Relaxed structures from a DFT study of H2S adsorbed on TiN(111), with a full layer of NH in the places of the next N

They can include metastable forms and reference structures, such as a clean host or a free molecule. Learned potentials proposed many of the starting structures, and made any amorphous part.

A slab (H14N48O12STi48), relaxed in r2SCAN+rVV10 with the first 48 atoms held:
123
Lattice="10.3475 0 0 -5.1737 8.9612 0 0 0 27" pbc="T T F"
O 1.725 0 5
O 6.898 0 5
O -0.862 1.494 5
O 4.311 1.494 5
O 1.725 2.987 5
O 6.898 2.987 5
O -0.862 4.481 5
O 4.311 4.481 5
O -3.449 5.974 5
O 1.725 5.974 5
O -0.862 7.468 5
O 4.311 7.468 5
Ti 3.449 0 5.95
Ti 8.623 0 5.95
Ti 0.862 1.494 5.95
Ti 6.036 1.494 5.95
Ti -1.725 2.987 5.95
Ti 3.449 2.987 5.95
Ti 0.862 4.481 5.95
Ti 6.036 4.481 5.95
Ti -1.725 5.974 5.95
Ti 3.449 5.974 5.95
Ti -4.311 7.468 5.95
Ti 0.862 7.468 5.95
N 0 0 7.17
N 5.174 0 7.17
N 2.587 1.494 7.17
N 7.761 1.494 7.17
N 0 2.987 7.17
N 5.174 2.987 7.17
N -2.587 4.481 7.17
N 2.587 4.481 7.17
N 0 5.974 7.17
N 5.174 5.974 7.17
N -2.587 7.468 7.17
N 2.587 7.468 7.17
Ti 1.725 0 8.389
Ti 6.898 0 8.389
Ti -0.862 1.494 8.389
Ti 4.311 1.494 8.389
Ti 1.725 2.987 8.389
Ti 6.898 2.987 8.389
Ti -0.862 4.481 8.389
Ti 4.311 4.481 8.389
Ti -3.449 5.974 8.389
Ti 1.725 5.974 8.389
Ti -0.862 7.468 8.389
Ti 4.311 7.468 8.389
N 3.449 0 9.611
N 8.623 0 9.61
N 0.862 1.494 9.609
N 6.036 1.494 9.61
N -1.725 2.988 9.611
N 3.449 2.988 9.61
N 0.862 4.481 9.611
N 6.037 4.481 9.611
N -1.724 5.974 9.612
N 3.45 5.974 9.61
N -4.311 7.468 9.611
N 0.862 7.467 9.611
Ti 0 0.003 10.832
Ti 5.175 0.001 10.836
Ti 2.585 1.497 10.832
Ti 7.759 1.492 10.832
Ti 0.001 2.988 10.835
Ti 5.174 2.986 10.832
Ti -2.585 4.484 10.84
Ti 2.589 4.483 10.833
Ti -0.001 5.975 10.839
Ti 5.174 5.975 10.836
Ti -2.585 7.466 10.839
Ti 2.589 7.468 10.833
N 1.723 0.002 12.048
N -0.862 1.493 12.049
N 4.312 1.495 12.05
N 6.897 2.986 12.048
N 1.726 5.974 12.049
N 6.899 0.001 12.05
N 1.725 2.987 12.05
N -0.864 4.485 12.056
N 4.311 4.481 12.05
N -3.445 5.975 12.058
N -0.864 7.465 12.057
N 4.311 7.468 12.051
Ti 3.455 0.006 13.276
Ti 8.624 0.004 13.282
Ti 0.867 1.493 13.288
Ti 6.041 1.502 13.288
Ti -1.719 2.989 13.276
Ti 3.451 2.991 13.282
Ti 0.863 4.478 13.277
Ti 6.035 4.487 13.281
Ti -1.723 5.978 13.317
Ti 3.445 5.978 13.288
Ti -4.313 7.469 13.28
Ti 0.863 7.477 13.278
N 0.001 -0.001 14.356
N 5.175 0.005 14.352
N 2.588 1.492 14.355
N 7.762 1.497 14.355
N 0.001 2.985 14.352
N 5.175 2.99 14.356
N 2.584 4.482 14.357
N 7.757 4.474 14.358
N 0.004 5.975 14.366
N 5.17 5.975 14.354
N -2.591 7.476 14.357
N 2.584 7.468 14.357
H 2.588 1.484 15.37
H 7.763 1.487 15.369
H -0.015 2.979 15.367
H 5.166 2.982 15.37
H 7.711 4.346 15.363
H 2.589 4.459 15.371
H 0.163 5.962 15.367
H 5.17 5.966 15.368
H 2.59 7.471 15.371
H -2.641 7.586 15.364
H -0.015 8.952 15.367
H 5.166 8.95 15.37
H -1.659 5.973 16.306
S -2.077 5.971 17.591
H -0.824 6.022 18.068

A slab (H14N48O12STi48), relaxed in r2SCAN+rVV10 with the first 48 atoms held:
123
Lattice="10.3475 0 0 -5.1737 8.9612 0 0 0 27" pbc="T T F"
O 1.725 0 5
O 6.898 0 5
O -0.862 1.494 5
O 4.311 1.494 5
O 1.725 2.987 5
O 6.898 2.987 5
O -0.862 4.481 5
O 4.311 4.481 5
O -3.449 5.974 5
O 1.725 5.974 5
O -0.862 7.468 5
O 4.311 7.468 5
Ti 3.449 0 5.95
Ti 8.623 0 5.95
Ti 0.862 1.494 5.95
Ti 6.036 1.494 5.95
Ti -1.725 2.987 5.95
Ti 3.449 2.987 5.95
Ti 0.862 4.481 5.95
Ti 6.036 4.481 5.95
Ti -1.725 5.974 5.95
Ti 3.449 5.974 5.95
Ti -4.311 7.468 5.95
Ti 0.862 7.468 5.95
N 0 0 7.17
N 5.174 0 7.17
N 2.587 1.494 7.17
N 7.761 1.494 7.17
N 0 2.987 7.17
N 5.174 2.987 7.17
N -2.587 4.481 7.17
N 2.587 4.481 7.17
N 0 5.974 7.17
N 5.174 5.974 7.17
N -2.587 7.468 7.17
N 2.587 7.468 7.17
Ti 1.725 0 8.389
Ti 6.898 0 8.389
Ti -0.862 1.494 8.389
Ti 4.311 1.494 8.389
Ti 1.725 2.987 8.389
Ti 6.898 2.987 8.389
Ti -0.862 4.481 8.389
Ti 4.311 4.481 8.389
Ti -3.449 5.974 8.389
Ti 1.725 5.974 8.389
Ti -0.862 7.468 8.389
Ti 4.311 7.468 8.389
N 3.45 -0.001 9.612
N 8.623 0 9.61
N 0.863 1.494 9.61
N 6.035 1.493 9.611
N -1.724 2.988 9.61
N 3.449 2.987 9.61
N 0.862 4.482 9.611
N 6.036 4.481 9.61
N -1.724 5.975 9.612
N 3.448 5.975 9.61
N -4.311 7.468 9.61
N 0.862 7.468 9.612
Ti 0 0.001 10.832
Ti 2.586 1.497 10.834
Ti 7.762 1.495 10.833
Ti 0 2.986 10.832
Ti 5.174 2.99 10.832
Ti 2.588 4.481 10.833
Ti 7.759 4.479 10.834
Ti -0.001 5.978 10.841
Ti 5.173 5.974 10.831
Ti -2.584 7.469 10.839
Ti 2.59 7.469 10.837
Ti -0.001 8.96 10.841
N 4.309 1.494 12.05
N 1.726 2.986 12.05
N 6.899 2.989 12.05
N -0.864 4.48 12.049
N -3.449 5.973 12.049
N 4.311 7.468 12.049
N 1.726 0.002 12.05
N -0.862 1.494 12.051
N 4.312 4.481 12.051
N 1.725 5.977 12.052
N -0.862 7.468 12.064
N 1.725 8.959 12.052
Ti 3.451 0 13.296
Ti 8.622 0.007 13.284
Ti 0.866 1.494 13.285
Ti 6.044 1.505 13.27
Ti -1.719 2.996 13.285
Ti 3.456 2.986 13.285
Ti 0.871 4.477 13.272
Ti 6.039 4.488 13.286
Ti -1.722 5.98 13.294
Ti 3.448 5.975 13.284
Ti 0.863 7.471 13.304
Ti 6.027 7.472 13.268
N 5.179 0.009 14.355
N 2.589 1.493 14.361
N 7.761 1.497 14.353
N 0.003 2.99 14.354
N 5.176 2.987 14.354
N -2.585 4.483 14.36
N 2.587 4.479 14.353
N 0.004 5.966 14.355
N 5.174 5.977 14.354
N -2.593 7.468 14.359
N 2.588 7.469 14.361
N -5.173 8.96 14.354
H 5.21 0.135 15.361
H 2.585 1.485 15.375
H 7.753 1.498 15.368
H -0.001 2.977 15.368
H 5.175 2.979 15.369
H 2.582 4.459 15.367
H 7.76 4.476 15.375
H 0.023 5.828 15.36
H 5.165 5.965 15.369
H -2.764 7.448 15.358
H 2.609 7.462 15.375
H 5.163 8.953 15.368
H -0.865 7.481 16.214
H 0.581 7.378 17.493
S -0.756 7.476 17.56

A slab (H14N48O12STi48), relaxed in r2SCAN+rVV10 with the first 48 atoms held:
123
Lattice="10.3475 0 0 -5.1737 8.9612 0 0 0 27" pbc="T T F"
O 1.725 0 5
O 6.898 0 5
O -0.862 1.494 5
O 4.311 1.494 5
O 1.725 2.987 5
O 6.898 2.987 5
O -0.862 4.481 5
O 4.311 4.481 5
O -3.449 5.974 5
O 1.725 5.974 5
O -0.862 7.468 5
O 4.311 7.468 5
Ti 3.449 0 5.95
Ti 8.623 0 5.95
Ti 0.862 1.494 5.95
Ti 6.036 1.494 5.95
Ti -1.725 2.987 5.95
Ti 3.449 2.987 5.95
Ti 0.862 4.481 5.95
Ti 6.036 4.481 5.95
Ti -1.725 5.974 5.95
Ti 3.449 5.974 5.95
Ti -4.311 7.468 5.95
Ti 0.862 7.468 5.95
N 0 0 7.17
N 5.174 0 7.17
N 2.587 1.494 7.17
N 7.761 1.494 7.17
N 0 2.987 7.17
N 5.174 2.987 7.17
N -2.587 4.481 7.17
N 2.587 4.481 7.17
N 0 5.974 7.17
N 5.174 5.974 7.17
N -2.587 7.468 7.17
N 2.587 7.468 7.17
Ti 1.725 0 8.389
Ti 6.898 0 8.389
Ti -0.862 1.494 8.389
Ti 4.311 1.494 8.389
Ti 1.725 2.987 8.389
Ti 6.898 2.987 8.389
Ti -0.862 4.481 8.389
Ti 4.311 4.481 8.389
Ti -3.449 5.974 8.389
Ti 1.725 5.974 8.389
Ti -0.862 7.468 8.389
Ti 4.311 7.468 8.389
N 3.449 -0.001 9.611
N 8.623 0 9.61
N 0.862 1.493 9.61
N 6.036 1.494 9.61
N -1.725 2.988 9.611
N 3.45 2.988 9.61
N 0.862 4.481 9.61
N 6.037 4.481 9.612
N -1.725 5.974 9.612
N 3.45 5.974 9.611
N -4.311 7.467 9.612
N 0.862 7.467 9.61
Ti -0.001 0.004 10.835
Ti 5.175 0.002 10.832
Ti 2.588 1.496 10.832
Ti 7.761 1.493 10.832
Ti 0.002 2.988 10.832
Ti 5.173 2.985 10.835
Ti -2.587 4.483 10.84
Ti 2.586 4.481 10.832
Ti 0.003 5.974 10.835
Ti 5.177 5.974 10.84
Ti -2.587 7.465 10.842
Ti 2.587 7.469 10.832
N -0.861 1.493 12.049
N 4.313 1.496 12.05
N 4.312 4.479 12.05
N 1.723 5.974 12.049
N 1.723 0 12.051
N 6.898 0.001 12.051
N 1.725 2.988 12.051
N 6.896 2.987 12.05
N -0.861 4.483 12.051
N -3.449 5.974 12.065
N -0.861 7.466 12.05
N 4.313 7.47 12.05
Ti 3.455 0.013 13.272
Ti 8.625 -0.001 13.284
Ti 0.868 1.494 13.284
Ti 6.041 1.501 13.286
Ti -1.716 2.981 13.265
Ti 3.453 2.996 13.285
Ti 0.86 4.483 13.286
Ti 6.04 4.487 13.298
Ti -1.725 5.978 13.298
Ti 3.441 5.979 13.27
Ti -4.309 7.47 13.299
Ti 0.859 7.473 13.285
N 0.001 0.001 14.36
N 5.173 0.003 14.354
N 2.589 1.495 14.353
N 7.763 1.496 14.354
N -0.002 2.987 14.354
N 5.175 2.99 14.361
N -2.584 4.478 14.363
N 2.587 4.484 14.354
N -0.001 5.976 14.361
N 5.164 5.976 14.354
N -2.581 7.48 14.352
N 2.586 7.467 14.353
H 2.589 1.483 15.368
H 7.762 1.471 15.368
H 0.003 2.964 15.368
H 5.164 2.981 15.376
H 7.851 4.29 15.355
H 2.581 4.477 15.368
H 5.02 5.938 15.358
H -0.001 5.972 15.376
H 2.578 7.452 15.367
H -2.519 7.56 15.361
H -0.011 8.957 15.368
H 5.168 8.958 15.375
H 6.943 5.856 16.22
S 6.747 6.217 17.507
H -2.782 5.261 17.971

A slab (H14N48O12STi48), relaxed in rev-vdW-DF2 with the first 48 atoms held:
123
Lattice="10.362 0 0 -5.181 8.9737 0 0 0 27.0378" pbc="T T F"
O 1.727 0 5.007
O 6.908 0 5.007
O -0.863 1.496 5.007
O 4.317 1.496 5.007
O 1.727 2.991 5.007
O 6.908 2.991 5.007
O -0.863 4.487 5.007
O 4.317 4.487 5.007
O -3.454 5.982 5.007
O 1.727 5.982 5.007
O -0.863 7.479 5.007
O 4.317 7.479 5.007
Ti 3.454 0 5.958
Ti 8.635 0 5.958
Ti 0.863 1.496 5.958
Ti 6.045 1.496 5.958
Ti -1.727 2.991 5.958
Ti 3.454 2.991 5.958
Ti 0.863 4.487 5.958
Ti 6.045 4.487 5.958
Ti -1.727 5.982 5.958
Ti 3.454 5.982 5.958
Ti -4.317 7.479 5.958
Ti 0.863 7.479 5.958
N 0 0 7.18
N 5.181 0 7.18
N 2.591 1.496 7.18
N 7.772 1.496 7.18
N 0 2.991 7.18
N 5.181 2.991 7.18
N -2.591 4.487 7.18
N 2.591 4.487 7.18
N 0 5.982 7.18
N 5.181 5.982 7.18
N -2.591 7.479 7.18
N 2.591 7.479 7.18
Ti 1.727 0 8.401
Ti 6.908 0 8.401
Ti -0.863 1.496 8.401
Ti 4.317 1.496 8.401
Ti 1.727 2.991 8.401
Ti 6.908 2.991 8.401
Ti -0.863 4.487 8.401
Ti 4.317 4.487 8.401
Ti -3.454 5.982 8.401
Ti 1.727 5.982 8.401
Ti -0.863 7.479 8.401
Ti 4.317 7.479 8.401
N 3.453 0.001 9.625
N 8.636 0.001 9.624
N 0.864 1.495 9.625
N 6.044 1.496 9.623
N -1.726 2.992 9.623
N 3.454 2.991 9.624
N 0.864 4.487 9.623
N 6.045 4.488 9.623
N -1.727 5.984 9.624
N 3.455 5.984 9.623
N -4.317 7.479 9.625
N 0.863 7.479 9.623
Ti 5.184 0.002 10.85
Ti 7.771 1.498 10.848
Ti 0 2.995 10.85
Ti 5.182 2.993 10.848
Ti -2.589 4.487 10.848
Ti 2.591 4.489 10.848
Ti 0.002 5.984 10.848
Ti 2.59 7.479 10.848
Ti 0.003 0.001 10.857
Ti 2.59 1.496 10.856
Ti 5.181 5.982 10.853
Ti -2.591 7.482 10.857
N 1.727 0 12.079
N 6.906 0.001 12.066
N -0.863 1.498 12.066
N 4.319 1.495 12.067
N 1.726 2.992 12.067
N 6.908 2.992 12.067
N -0.862 4.486 12.066
N 4.319 4.489 12.066
N -3.456 5.984 12.068
N 1.727 5.983 12.067
N -0.862 7.48 12.066
N 4.319 7.478 12.068
Ti 3.454 0.005 13.309
Ti 8.627 0.002 13.287
Ti 0.868 1.498 13.309
Ti 6.042 1.5 13.3
Ti -1.724 2.988 13.3
Ti 3.461 3.004 13.286
Ti 0.868 4.487 13.3
Ti 6.05 4.491 13.299
Ti -1.722 5.976 13.287
Ti 3.455 5.99 13.299
Ti -4.315 7.483 13.319
Ti 0.859 7.48 13.3
N 5.179 0 14.386
N 10.354 0.001 14.38
N 2.594 1.502 14.384
N 7.772 1.494 14.38
N 0.001 2.99 14.386
N 5.18 2.993 14.381
N -2.588 4.487 14.379
N 2.592 4.487 14.381
N -0.002 5.982 14.38
N 5.181 5.983 14.387
N -2.586 7.472 14.38
N 2.589 7.48 14.379
H 10.226 0.032 15.395
H 7.764 1.484 15.404
H 2.662 1.62 15.398
H -0.007 2.984 15.41
H 5.181 2.988 15.405
H -2.583 4.474 15.403
H 2.587 4.486 15.405
H -0.006 5.97 15.404
H 5.163 5.951 15.41
H -2.495 7.376 15.395
H 2.575 7.479 15.403
H -0.003 8.964 15.41
H -3.466 8.952 16.327
H -4.232 7.626 17.526
S -3.56 8.79 17.675

A slab (H14N48O12STi48), relaxed in vdW-DF2 with the first 48 atoms held:
123
Lattice="10.6041 0 0 -5.3021 9.1834 0 0 0 27.6696" pbc="T T F"
O 1.768 0 5.124
O 7.069 0 5.124
O -0.883 1.531 5.124
O 4.418 1.531 5.124
O 1.768 3.061 5.124
O 7.069 3.061 5.124
O -0.883 4.592 5.124
O 4.418 4.592 5.124
O -3.535 6.122 5.124
O 1.768 6.122 5.124
O -0.883 7.653 5.124
O 4.418 7.653 5.124
Ti 3.534 0 6.098
Ti 8.837 0 6.098
Ti 0.883 1.531 6.098
Ti 6.186 1.531 6.098
Ti -1.768 3.061 6.098
Ti 3.534 3.061 6.098
Ti 0.883 4.592 6.098
Ti 6.186 4.592 6.098
Ti -1.768 6.122 6.098
Ti 3.534 6.122 6.098
Ti -4.418 7.653 6.098
Ti 0.883 7.653 6.098
N 0 0 7.348
N 5.302 0 7.348
N 2.651 1.531 7.348
N 7.953 1.531 7.348
N 0 3.061 7.348
N 5.302 3.061 7.348
N -2.651 4.592 7.348
N 2.651 4.592 7.348
N 0 6.122 7.348
N 5.302 6.122 7.348
N -2.651 7.653 7.348
N 2.651 7.653 7.348
Ti 1.768 0 8.597
Ti 7.069 0 8.597
Ti -0.883 1.531 8.597
Ti 4.418 1.531 8.597
Ti 1.768 3.061 8.597
Ti 7.069 3.061 8.597
Ti -0.883 4.592 8.597
Ti 4.418 4.592 8.597
Ti -3.535 6.122 8.597
Ti 1.768 6.122 8.597
Ti -0.883 7.653 8.597
Ti 4.418 7.653 8.597
N 3.534 0 9.848
N 8.837 0 9.848
N 0.884 1.53 9.848
N 6.186 1.531 9.847
N -1.767 3.062 9.847
N 3.535 3.061 9.847
N 0.884 4.592 9.847
N 6.186 4.593 9.847
N -1.767 6.123 9.848
N 3.535 6.123 9.847
N -4.418 7.653 9.849
N 0.884 7.654 9.847
Ti 0.002 0.001 11.107
Ti 5.305 0.002 11.102
Ti 2.651 1.532 11.106
Ti 7.953 1.533 11.101
Ti 0 3.064 11.102
Ti 5.302 3.062 11.101
Ti -2.65 4.592 11.101
Ti 2.652 4.593 11.101
Ti 0.002 6.124 11.1
Ti 5.302 6.122 11.105
Ti -2.652 7.655 11.107
Ti 2.651 7.654 11.101
N 7.068 0 12.344
N -0.884 1.532 12.344
N 4.419 1.53 12.346
N 1.767 3.062 12.346
N 7.069 3.061 12.345
N -0.883 4.591 12.344
N 4.418 4.592 12.345
N -3.536 6.123 12.347
N 1.767 6.122 12.345
N -0.882 7.654 12.344
N 4.419 7.652 12.347
N 1.767 0 12.353
Ti 3.535 0.004 13.62
Ti 8.832 0.002 13.605
Ti 0.887 1.533 13.619
Ti 6.185 1.534 13.615
Ti -1.764 3.059 13.616
Ti 3.541 3.071 13.608
Ti 0.887 4.593 13.615
Ti 6.191 4.595 13.613
Ti -1.764 6.119 13.605
Ti 3.535 6.129 13.613
Ti -4.416 7.657 13.63
Ti 0.88 7.655 13.616
N 5.301 0 14.697
N 10.598 0.002 14.692
N 2.653 1.534 14.697
N 7.953 1.529 14.693
N 0 3.06 14.697
N 5.302 3.063 14.694
N -2.649 4.591 14.693
N 2.652 4.593 14.694
N -0.001 6.122 14.693
N 5.302 6.122 14.7
N -2.646 7.648 14.692
N 2.649 7.654 14.693
H 10.53 0.027 15.708
H 7.951 1.521 15.713
H 2.685 1.59 15.715
H -0.007 3.06 15.717
H 5.303 3.057 15.714
H -2.646 4.587 15.712
H 2.647 4.591 15.714
H -0.007 6.116 15.713
H 5.276 6.077 15.718
H -2.592 7.601 15.708
H 2.644 7.655 15.712
H 0.003 9.177 15.717
H 1.79 0.036 17.135
H 6.125 7.568 17.437
S -3.922 8.52 18.215
